Relaxed structures: R-3m LiRhO2(10-14) on Pm-3m BaSnO3(100)

2 cells of LiRhO2(10-14) on 2 of BaSnO3(100), with [1-210] along [011]; the film is strained by +0.1% and −3.9% in the plane and +2.4% along its normal. The learned potential PET-MAD placed the film on the substrate, for up to three pairs of terminations. DFT then relaxed up to 6 Å on each side of the interface, with the rest of the substrate held and the rest of the film rigid, and the same atoms of each slab alone.

The interface (10 Ba, 18 Li, 66 O, 18 Rh and 10 Sn atoms), relaxed in r2SCAN+rVV10:
122
Lattice="4.1233 4.1233 0 -4.1233 4.1233 0 0 0 51.2" pbc="T T F"
O 2.059 2.06 6.658
O 2.059 6.183 6.658
Ba -4.122 4.122 6.782
Ba 0.001 4.122 6.782
O 0 2.06 8.718
O -2.061 4.122 8.719
O 2.062 4.122 8.719
Sn -2.063 6.183 8.697
O 0 6.183 8.718
Sn 2.061 6.183 8.697
O -2.063 2.062 10.768
O 2.061 2.062 10.768
Ba -0.003 4.12 10.797
Ba 4.121 4.12 10.797
Sn -2.062 2.062 12.831
O 0 2.062 12.831
Sn 2.062 2.062 12.831
O -2.062 4.123 12.831
O 2.062 4.123 12.831
O 0 6.185 12.831
Ba 0 0 14.893
O -2.062 2.062 14.893
O 2.062 2.062 14.893
Ba 0 4.123 14.893
Sn -2.062 2.062 16.954
O 0 2.062 16.954
Sn 2.062 2.062 16.954
O -2.062 4.123 16.954
O 2.062 4.123 16.954
O 0 6.185 16.954
Ba 0 0 19.016
O -2.062 2.062 19.016
O 2.062 2.062 19.016
Ba 0 4.123 19.016
O -2.061 4.124 21.048
O 0.001 6.186 21.048
Sn -2.065 2.066 21.071
O 0 2.062 21.114
O 2.063 4.125 21.114
Sn -2.057 6.182 21.073
O -2.128 2.131 23.131
O -1.994 6.12 23.13
Ba -4.116 4.119 23.171
Ba -0.005 4.132 23.175
O 0.005 2.062 25.099
O 2.065 4.122 25.098
Sn -2.016 2.02 25.151
Sn 2.018 2.109 25.159
O -2.057 4.133 25.285
O -0.006 6.184 25.285
O -2.094 2.1 27.247
O 2.051 2.078 27.314
Li -0.05 2.168 27.379
Rh -2.062 4.128 27.359
Li 1.962 4.179 27.38
Rh 0 6.191 27.359
O -0.014 0.02 27.498
O -0.051 4.181 27.463
O -2.161 4.234 29.407
Li -0.07 4.2 29.436
O -0.104 6.291 29.407
Rh -0.079 0.086 29.514
Rh 1.979 2.151 29.505
O -0.069 2.124 29.619
Li -2.151 2.158 29.555
O 2.006 4.199 29.619
O 1.892 2.239 31.518
O -0.175 0.183 31.604
Rh -0.157 2.228 31.667
Li -2.225 4.283 31.661
Rh 1.902 4.287 31.667
Li -0.153 6.356 31.661
O -2.199 2.206 31.765
O -0.146 4.276 31.764
O -0.264 2.333 33.728
O 1.798 4.395 33.728
Li -0.245 0.254 33.819
Rh -2.307 2.314 33.817
Li 1.817 2.315 33.819
Rh -0.245 4.376 33.817
O -2.291 4.361 33.906
O -0.229 6.423 33.906
O -2.413 2.42 35.877
O -0.351 4.481 35.877
Li -0.331 2.402 35.968
Rh -2.394 4.462 35.967
Li 1.73 4.464 35.968
Rh -0.332 6.524 35.967
O -0.316 0.324 36.055
O 1.745 2.386 36.055
O -2.499 4.568 38.027
O -0.438 6.63 38.027
Rh -0.419 0.426 38.116
Li -2.48 2.489 38.118
Rh 1.643 2.488 38.116
Li -0.418 4.551 38.118
O -0.403 2.473 38.205
O 1.659 4.534 38.205
O -0.521 0.526 40.176
O 1.541 2.588 40.176
Li -2.557 4.622 40.185
Li -0.496 6.683 40.185
O -2.556 2.563 40.316
Rh -0.507 2.575 40.257
O -0.494 4.625 40.316
Rh 1.555 4.636 40.257
O -0.631 2.697 42.299
O 1.431 4.758 42.299
Rh -2.668 2.671 42.407
Rh -0.606 4.733 42.407
Li -0.641 0.642 42.517
Li 1.421 2.703 42.517
O -2.635 4.701 42.579
O -0.574 6.763 42.579
O -0.635 0.635 44.53
Li -0.605 2.681 44.548
O 1.427 2.697 44.53
Li 1.457 4.743 44.548
O -0.669 4.791 44.461
O 1.393 6.852 44.461
Rh -2.745 4.807 44.556
Rh -0.684 6.868 44.556

The strained slab of R-3m LiRhO2(10-14) alone (18 Li, 36 O and 18 Rh atoms), relaxed in r2SCAN+rVV10:
72
Lattice="4.1233 4.1233 0 -4.1233 4.1233 0 0 0 30.24" pbc="T T F"
O -2.091 2.102 6.509
Li -0.037 2.112 6.538
Rh -2.024 4.098 6.508
O -0.029 4.164 6.509
Li 2.025 4.174 6.539
Rh 0.037 6.159 6.507
O -4.114 4.126 6.621
O -2.053 6.187 6.621
O -2.153 4.226 8.48
O -0.092 6.288 8.479
Li -2.091 2.102 8.564
Li -0.029 4.163 8.563
Rh -0.059 0.07 8.655
Rh 2.003 2.132 8.655
O -0.034 2.107 8.785
O 2.028 4.169 8.784
O -0.169 0.181 10.746
O 1.892 2.243 10.746
Rh -0.155 2.229 10.827
Rh 1.906 4.29 10.827
O -2.205 2.217 10.92
Li -2.238 4.311 10.91
O -0.143 4.279 10.92
Li -0.178 6.374 10.915
O -0.263 2.337 12.885
O 1.798 4.399 12.885
Li -0.244 0.258 12.976
Rh -2.307 2.318 12.974
Li 1.818 2.32 12.976
Rh -0.245 4.38 12.974
O -2.29 4.365 13.063
O -0.229 6.427 13.063
O -2.412 2.424 15.035
O -0.35 4.486 15.035
Li -0.331 2.406 15.126
Rh -2.393 4.467 15.124
Li 1.731 4.468 15.126
Rh -0.332 6.528 15.124
O -0.316 0.329 15.213
O 1.746 2.39 15.213
O -2.499 4.572 17.185
O -0.437 6.634 17.185
Rh -0.418 0.43 17.274
Li -2.479 2.493 17.276
Rh 1.643 2.492 17.274
Li -0.418 4.555 17.276
O -0.402 2.477 17.363
O 1.659 4.539 17.363
O -0.52 0.531 19.333
O 1.542 2.592 19.333
Li -2.557 4.626 19.342
Li -0.495 6.687 19.342
Rh -0.506 2.579 19.414
Rh 1.556 4.641 19.414
O -2.555 2.567 19.474
O -0.493 4.629 19.474
O -0.63 2.701 21.456
O 1.431 4.763 21.456
Rh -2.667 2.676 21.565
Rh -0.606 4.737 21.565
Li -0.64 0.646 21.674
Li 1.421 2.708 21.674
O -2.635 4.706 21.737
O -0.573 6.767 21.737
O -2.73 2.733 23.619
O -0.668 4.795 23.619
O -0.634 0.639 23.688
Li -0.604 2.685 23.705
O 1.428 2.701 23.688
Li 1.457 4.747 23.705
Rh -2.745 4.811 23.714
Rh -0.683 6.872 23.714
